Relaxed structures: amorphous As5Te78S11Se6

A learned potential made each cell by melting and quenching, and DFT then relaxed it at 0 K.

A cell of the glass, with its volume free (As6S11Se6Te79), relaxed in r2SCAN+rVV10:
102
Lattice="15.2292 0 0 0 15.2292 0 0 0 15.2292" pbc="T T T"
Te 10.722 11.784 0.154
Te 10.713 6.985 0.4
Te 7.597 1.992 0.75
As 9.276 4.446 0.677
Te 9.251 14.884 0.706
Te 1.857 0.348 0.806
Te 4.789 14.463 0.804
Te 14.433 1.682 1.03
Te 12.773 10.143 1.006
Te 1.253 12.234 1.032
Te 1.161 5.874 1.114
S 11.227 3.423 1.155
Te 4.615 4.075 1.252
Te 6.338 6.415 1.332
Te 8.691 8.714 1.414
Te 4.01 8.173 1.538
Te 1.168 9.64 1.933
Te 13.327 14.576 2.077
Te 7.265 11.744 2.328
Se 12.272 6.58 2.354
Te 4.49 12.213 2.816
Te 10.545 0.98 3.132
As 11.397 4.461 3.235
S 9.226 4.889 3.272
Te 0.323 4.623 3.523
Te 13.083 10.674 3.73
Te 2.914 1.346 3.914
S 6.998 15.175 3.929
Te 8.04 2.161 4.026
Te 4.467 3.753 4.164
Te 3.823 8.039 4.423
Te 9.342 8.276 4.372
Te 10.387 10.852 4.405
Te 6.158 6.381 4.526
Te 14.322 14.547 4.692
Te 1.203 10.16 4.867
Se 10.462 14.324 4.89
S 7.564 12.004 5.02
Te 0.164 6.867 5.127
Te 1.991 12.697 5.362
Se 12.867 7.274 5.522
Te 4.853 12.441 5.624
As 8.059 14.131 5.606
Te 12.83 1.122 6.079
Te 1.972 1.479 6.52
Te 14.908 3.008 6.465
Te 8.904 4.934 7.039
S 5.241 0.692 7.094
S 11.188 3.912 7.178
Se 6.096 6.101 7.16
Te 5.395 3.222 7.325
Te 9.708 7.632 7.319
Te 3.937 9.277 7.39
Te 12.172 12.502 7.412
Te 6.695 8.76 7.743
Te 9.875 10.948 7.702
As 12.873 7.814 7.892
Te 2.084 5.7 8.056
S 15.055 8.681 8.195
Te 5.714 11.573 8.58
S 13.516 5.842 8.81
Te 9.651 0.645 8.971
Te 4.798 14.99 9.238
S 1.983 12.16 9.266
Te 11.189 2.943 9.392
S 0.266 13.194 9.515
As 0.143 6.943 9.564
Te 11.647 14.029 9.667
Te 14.433 2.26 9.777
Te 3.241 8.038 9.777
Te 6.724 2.84 9.893
Te 7.158 13.606 9.916
Te 1.961 1.789 10.07
Te 7.795 5.3 10.181
Te 3.052 4.372 10.308
Te 9.667 11.488 10.538
Te 13.905 11.653 10.578
S 11.086 6.894 10.913
Se 8.353 9.391 11.285
Te 4.725 10.258 11.26
Te 2.897 12.327 11.598
Te 13.536 7.569 12.202
As 9.981 7.978 12.435
Te 0.542 4.771 12.494
Te 6.417 6.42 12.501
Te 13.869 1.693 12.586
Te 11.141 1.55 12.753
Te 11.987 9.733 12.967
Te 2.333 6.864 13.147
Te 7.456 2.221 13.157
Te 9.903 4.047 13.188
Te 14.542 12.349 13.205
Te 5.072 0.29 13.259
Te 4.591 4.591 13.353
Te 0.44 8.929 13.549
Te 7.892 13.801 13.54
Te 2.558 1.678 13.691
Se 4.221 9.243 13.8
Te 12.314 13.784 14.012
Te 6.941 11.404 14.565
Te 4.019 11.783 14.826
Te 14.263 4.92 14.882

A cell of the glass, with its volume free (As6S11Se6Te79), relaxed in r2SCAN+rVV10:
102
Lattice="15.2134 0 0 0 15.2134 0 0 0 15.2134" pbc="T T T"
Te 4.299 0.855 0.047
Te 11.609 7.947 0.031
Te 3.386 6.777 0.1
Te 8.502 2.746 0.225
Te 6.071 4.237 0.195
Se 6.973 14.219 0.57
Te 0.389 15.165 1.016
Te 11.427 10.46 1.14
Te 12.085 2.785 1.347
Te 3.4 11.32 1.362
Te 8.818 12.524 1.513
Te 0.054 8.689 2.063
Se 10.628 14.455 2.146
Te 2.428 5.695 2.439
Te 5.032 9.274 2.411
Te 12.552 5.552 2.482
Se 7.797 1.855 2.618
Te 9.696 5.332 2.669
Te 1.052 11.331 2.766
Te 6.476 5.34 3.105
Se 2.359 1.014 3.412
Te 8.828 7.845 3.421
S 8.006 11.764 3.482
As 9.774 1.04 3.625
Te 0.128 2.946 3.747
Te 4.679 3.256 3.853
Te 13.812 14.996 3.934
Te 3.502 7.698 4.143
Te 13.17 12.283 4.276
As 6.428 15.065 4.536
Te 12.238 8.813 4.695
Te 1.223 14.462 4.875
Te 13.397 4.723 5.088
S 8.633 15.163 5.256
S 5.751 1.832 5.501
Te 5.86 9.753 5.481
Te 7.255 6.573 5.635
Te 4.354 12.109 5.564
Te 14.48 7.707 5.796
Te 1.614 2.84 6.081
Te 9.45 4.085 6.31
Te 1.126 9.893 6.314
S 5.858 13.802 6.367
Te 2.442 5.89 6.591
Te 9.686 12.084 6.592
Te 10.134 9.28 6.695
Te 11.054 1.822 6.977
Te 12.998 12.442 7.018
Te 5.338 4.981 7.523
Te 14.987 4.276 7.678
Te 0.501 12.579 7.735
Te 11.183 6.378 7.941
Te 2.879 8.428 7.901
S 6.506 10.296 7.952
Te 0.726 0.202 8.077
Te 7.782 3.811 8.583
S 5.1 0.982 8.737
Te 12.796 2.758 8.809
Te 8.031 14.624 9.001
Te 7.45 8.435 9.103
Te 11.858 8.991 9.058
Te 9.555 12.301 9.392
Se 3.266 13.066 9.44
As 3.836 2.548 9.819
Te 0.626 7.863 9.934
Te 5.205 7.059 10.056
Te 4.398 10.907 10.071
Te 9.854 5.349 10.22
Te 12.646 14.951 10.385
As 4.805 14.749 10.453
Te 12.737 12.073 10.715
Te 0.136 0.169 10.806
Te 9.034 0.987 11.005
Te 0.864 3.534 10.993
S 3.166 0.958 11.296
Te 12.62 5.596 11.27
Te 5.793 3.675 11.366
Te 1.992 6.07 11.511
Te 0.116 11.461 11.527
Te 13.435 8.201 11.617
S 6.651 12.791 12.4
Te 6.7 1.331 12.486
Te 12.221 2.097 12.515
Te 3.312 10.397 12.645
Te 5.189 8.342 12.713
As 8.005 10.966 12.758
Se 9.294 4.421 13.15
Te 9.911 8.299 13.087
S 9.638 12.519 13.159
Te 0.411 2.735 13.726
Te 11.778 11.456 13.654
Te 7.941 6.488 13.927
Te 12.133 4.551 14.092
Te 15.089 11.411 14.317
Te 2.372 14.348 14.369
S 14.725 4.756 14.523
As 5.804 12.53 14.5
Te 11.15 0.636 14.711
Te 3.192 3.403 14.693
Te 0.984 8.416 14.758
Te 13.544 13.848 14.836
S 7.145 10.671 14.896

A cell of the glass, with its volume free (As6S11Se6Te79), relaxed in r2SCAN+rVV10:
102
Lattice="15.2082 0 0 0 15.2082 0 0 0 15.2082" pbc="T T T"
Te 8.217 6.155 0.07
Te 2.587 8.504 0.137
Te 13.986 5.687 0.339
Te 13.865 8.696 0.458
Te 5.34 6.389 0.685
Te 0.114 11.97 0.805
Te 3.256 12.521 1.17
Te 5.79 13.859 1.311
Te 7.527 1.399 1.445
Te 1.514 5.637 1.365
Se 9.93 2.403 1.813
Te 0.037 14.526 1.935
Te 10.432 11.591 2.085
S 3.008 1.479 2.22
As 4.016 3.446 2.388
Te 10.108 7.819 2.586
Te 7.996 9.722 2.751
As 12.698 3.376 3.073
Te 13.477 9.325 3.139
Se 6.262 2.791 3.212
Te 5.884 7.77 3.311
Te 3.419 9.346 3.253
Te 13.338 5.933 3.472
Te 8.808 5.651 3.682
Te 0.581 10.796 3.694
S 13.698 13.721 3.675
S 12.127 15.009 3.701
S 14.563 2.229 3.805
Te 2.053 6.94 3.847
Te 6.59 12.732 3.824
Te 9.273 13.441 3.83
As 4.087 0.547 4.05
S 3.778 3.845 4.677
Te 2.285 13.915 4.762
S 11.685 2.989 5.078
As 13.108 1.244 5.269
S 3.113 2.072 5.461
Te 8.803 1.033 5.684
Te 11.726 9.539 6.027
S 12.409 11.796 6.038
Te 0.573 4.823 6.136
Se 13.486 6.012 6.093
Te 0.193 9.233 6.145
Te 8.076 6.55 6.157
Te 6.324 14.812 6.489
Te 5.816 10.671 6.624
Te 8.482 9.922 7.013
Se 6.715 3.663 7.283
Te 3.788 7.672 7.25
Te 3.468 13.843 7.321
Te 2.408 10.09 7.567
Te 14.384 11.882 7.552
S 4.825 4.692 7.717
Te 10.519 5.939 7.666
Te 0.213 0.462 7.829
Te 10.33 0.618 7.94
Te 9.047 12.513 7.927
Te 1.771 6.057 8.282
Se 13.373 14.22 8.3
Te 6.245 1.447 8.616
Te 14.173 3.066 8.672
Te 11.137 9.055 8.888
Te 5.15 11.297 9.297
Se 9.043 2.341 9.363
Te 11.058 11.711 9.738
Te 8.632 5.823 9.751
Te 12.714 5.402 9.976
Te 1.635 12.709 10.043
Te 4.845 4.921 10.204
Te 14.465 9.035 10.192
Te 3.402 2.523 10.321
Te 7.368 9.68 10.544
Te 1.083 0.189 10.641
Te 12.843 1.459 10.705
Te 10.92 3.467 10.93
Te 2.022 8.839 10.92
Te 7.725 14 11.051
Te 4.888 13.664 11.277
Te 9.566 7.822 11.414
Te 1.036 3.427 11.484
Te 13.331 13.145 12.155
Te 10.748 14.763 12.178
Te 5.814 8.419 12.405
Te 13.217 8.52 12.557
Te 0.951 12.245 12.885
Te 7.561 4.647 13.042
Te 1.926 7.053 13.003
Te 7.76 0.591 13.121
As 9.193 11.566 13.149
Te 4.837 4.671 13.504
Te 1.729 14.826 13.598
Te 4.962 0.038 13.666
Te 12.379 11.132 13.747
S 6.989 11.708 13.818
Te 10.96 5.403 14.111
Te 1.811 3.075 14.205
S 9.323 9.574 14.217
Te 4.001 10.726 14.285
As 7 9.635 14.614
Te 11.057 2.71 14.757
Te 14.257 2.752 14.887
Te 10.246 13.375 14.913
